Relaxed structures: Fm-3m KCl(100) on Cmcm KCuO2(010)

5 cells of KCl(100) on 4 of KCuO2(010), with [011] along [100]; the film is strained by −2.0% and −2.5% in the plane and +0.7% along its normal. The learned potential PET-MAD placed the film on the substrate, for up to three pairs of terminations. DFT then relaxed up to 6 Å on each side of the interface, with the rest of the substrate held and the rest of the film rigid, and the same atoms of each slab alone.

The interface (30 Cl, 32 Cu, 62 K and 64 O atoms), relaxed in r2SCAN+rVV10:
188
Lattice="4.301 0 0 0 21.6253 0 0 0 53.76" pbc="T T F"
K 2.156 1.352 6.948
K 2.156 6.758 6.948
K 2.156 12.165 6.948
K 2.156 17.571 6.948
O 0.006 0.027 7.863
O 0.005 2.677 7.864
O 0.006 5.434 7.863
O 0.005 8.083 7.864
O 0.006 10.84 7.863
O 0.005 13.489 7.864
O 0.006 16.246 7.863
O 0.005 18.896 7.864
Cu 0.003 4.055 9.044
Cu 0.003 9.462 9.044
Cu 0.003 14.868 9.044
Cu 0.003 20.274 9.044
Cu 0.003 1.351 9.116
Cu 0.003 6.758 9.116
Cu 0.003 12.164 9.116
Cu 0.003 17.57 9.116
O 4.3 2.732 10.296
O 0.001 5.377 10.297
O 4.3 8.139 10.296
O 0.001 10.783 10.297
O 4.3 13.545 10.296
O 0.001 16.189 10.297
O 4.3 18.951 10.296
O 0.001 21.596 10.297
K 2.156 4.053 11.382
K 2.156 9.459 11.382
K 2.156 14.865 11.382
K 2.156 20.272 11.382
K 0 1.352 12.547
K 0 6.758 12.547
K 0 12.164 12.547
K 0 17.57 12.547
O 2.151 0.025 13.637
O 2.151 2.678 13.637
O 2.151 5.432 13.637
O 2.151 8.084 13.637
O 2.151 10.838 13.637
O 2.151 13.49 13.637
O 2.151 16.244 13.637
O 2.151 18.897 13.637
Cu 2.151 4.055 14.831
Cu 2.151 9.461 14.831
Cu 2.151 14.867 14.831
Cu 2.151 20.274 14.831
Cu 2.151 1.352 14.89
Cu 2.151 6.758 14.89
Cu 2.151 12.164 14.89
Cu 2.151 17.57 14.89
O 2.151 2.729 16.084
O 2.151 5.381 16.084
O 2.151 8.135 16.084
O 2.151 10.787 16.084
O 2.151 13.541 16.084
O 2.151 16.193 16.084
O 2.151 18.948 16.084
O 2.151 21.6 16.084
K 0 4.055 17.174
K 0 9.461 17.174
K 0 14.867 17.174
K 0 20.274 17.174
K 2.151 1.352 18.342
K 2.151 6.758 18.342
K 2.151 12.164 18.342
K 2.151 17.57 18.342
O 0 0.025 19.433
O 0 2.678 19.433
O 0 5.432 19.433
O 0 8.084 19.433
O 0 10.838 19.433
O 0 13.49 19.433
O 0 16.244 19.433
O 0 18.897 19.433
Cu 0 4.055 20.626
Cu 0 9.461 20.626
Cu 0 14.867 20.626
Cu 0 20.274 20.626
Cu 0 1.352 20.686
Cu 0 6.758 20.686
Cu 0 12.164 20.686
Cu 0 17.57 20.686
O 0 2.729 21.879
O 0 5.381 21.879
O 0 8.135 21.879
O 0 10.787 21.879
O 0 13.541 21.879
O 0 16.193 21.879
O 0 18.948 21.879
O 0 21.6 21.879
K 2.151 4.055 22.97
K 2.151 9.461 22.97
K 2.151 14.867 22.97
K 2.151 20.274 22.97
K 0.01 1.357 24.118
K 0.009 6.761 24.134
K 0.01 12.159 24.133
K 0.008 17.566 24.126
O 2.16 0.017 25.212
O 2.162 2.673 25.198
O 2.159 5.439 25.212
O 2.159 8.073 25.212
O 2.162 10.848 25.21
O 2.16 13.497 25.228
O 2.159 16.251 25.231
O 2.159 18.89 25.227
Cu 2.165 1.358 26.449
Cu 2.167 4.057 26.382
Cu 2.167 9.459 26.386
Cu 2.164 14.868 26.41
Cu 2.165 20.274 26.399
Cu 2.164 6.759 26.47
Cu 2.165 12.157 26.47
Cu 2.163 17.569 26.48
O 2.173 2.727 27.624
O 2.171 5.37 27.644
O 2.171 8.144 27.639
O 2.172 10.775 27.636
O 2.169 21.617 27.64
O 2.169 13.535 27.653
O 2.167 16.201 27.671
O 2.168 18.948 27.666
K 0.017 20.367 28.398
K 0.02 4.048 28.494
K 0.017 14.765 28.472
K 0.02 9.443 28.585
K 2.167 17.825 30.276
K 2.169 0.661 30.975
Cl 0.019 7.206 31.116
Cl 0.018 11.41 31.142
Cl 0.019 2.867 31.24
K 2.17 5.077 31.163
K 2.169 13.554 31.167
Cl 0.017 15.766 31.22
Cl 0.016 20.013 31.238
K 2.17 9.301 31.309
Cl 2.174 0.659 34.195
K 0.024 2.786 34.315
Cl 2.174 4.998 34.252
K 0.023 7.134 34.314
Cl 2.173 9.305 34.313
K 0.022 11.492 34.322
Cl 2.173 13.616 34.25
K 0.023 15.855 34.288
Cl 2.173 17.949 34.314
K 0.023 20.072 34.277
K 2.177 0.655 37.418
Cl 0.026 2.817 37.418
K 2.177 4.98 37.418
Cl 0.026 7.142 37.418
K 2.177 9.305 37.418
Cl 0.026 11.467 37.418
K 2.177 13.63 37.418
Cl 0.026 15.792 37.418
K 2.177 17.955 37.418
Cl 0.026 20.117 37.418
Cl 2.177 0.655 40.559
K 0.026 2.817 40.559
Cl 2.177 4.98 40.559
K 0.026 7.142 40.559
Cl 2.177 9.305 40.559
K 0.026 11.467 40.559
Cl 2.177 13.63 40.559
K 0.026 15.792 40.559
Cl 2.177 17.955 40.559
K 0.026 20.117 40.559
K 2.183 0.659 43.697
Cl 0.03 2.821 43.697
K 2.183 4.984 43.697
Cl 0.03 7.146 43.697
K 2.183 9.309 43.697
Cl 0.03 11.471 43.697
K 2.183 13.634 43.697
Cl 0.03 15.796 43.697
K 2.183 17.959 43.697
Cl 0.03 20.121 43.697
Cl 2.175 0.658 46.831
K 0.026 2.82 46.808
Cl 2.175 4.983 46.831
K 0.026 7.145 46.808
Cl 2.175 9.308 46.831
K 0.026 11.47 46.808
Cl 2.175 13.633 46.831
K 0.026 15.795 46.808
Cl 2.175 17.958 46.831
K 0.026 20.12 46.808

The strained slab of Fm-3m KCl(100) alone (30 Cl and 30 K atoms), relaxed in r2SCAN+rVV10:
60
Lattice="4.301 0 0 0 21.6253 0 0 0 28.8" pbc="T T F"
K 2.178 0.665 6.58
Cl 0.031 2.83 6.56
K 2.178 4.991 6.581
Cl 0.028 7.153 6.562
K 2.18 9.317 6.583
Cl 0.026 11.478 6.558
K 2.177 13.64 6.58
Cl 0.027 15.804 6.566
K 2.176 17.962 6.604
Cl 0.022 20.124 6.566
Cl 2.179 0.662 9.69
K 0.03 2.821 9.689
Cl 2.178 4.982 9.694
K 0.027 7.143 9.691
Cl 2.173 9.308 9.697
K 0.024 11.468 9.692
Cl 2.178 13.631 9.695
K 0.029 15.791 9.691
Cl 2.177 17.956 9.701
K 0.03 20.12 9.689
K 2.182 0.655 12.829
Cl 0.032 2.818 12.829
K 2.182 4.98 12.829
Cl 0.032 7.143 12.829
K 2.182 9.306 12.829
Cl 0.032 11.468 12.829
K 2.182 13.631 12.829
Cl 0.032 15.793 12.829
K 2.182 17.956 12.829
Cl 0.032 20.118 12.829
Cl 2.182 0.655 15.97
K 0.032 2.818 15.97
Cl 2.182 4.98 15.97
K 0.032 7.143 15.97
Cl 2.182 9.306 15.97
K 0.032 11.468 15.97
Cl 2.182 13.631 15.97
K 0.032 15.793 15.97
Cl 2.182 17.956 15.97
K 0.032 20.118 15.97
K 2.189 0.66 19.108
Cl 0.036 2.822 19.108
K 2.189 4.985 19.108
Cl 0.036 7.147 19.108
K 2.189 9.31 19.108
Cl 0.036 11.472 19.108
K 2.189 13.635 19.108
Cl 0.036 15.797 19.108
K 2.189 17.96 19.108
Cl 0.036 20.122 19.108
Cl 2.181 0.658 22.242
K 0.031 2.821 22.219
Cl 2.181 4.983 22.242
K 0.031 7.146 22.219
Cl 2.181 9.309 22.242
K 0.031 11.471 22.219
Cl 2.181 13.633 22.242
K 0.031 15.796 22.219
Cl 2.181 17.959 22.242
K 0.031 20.121 22.219
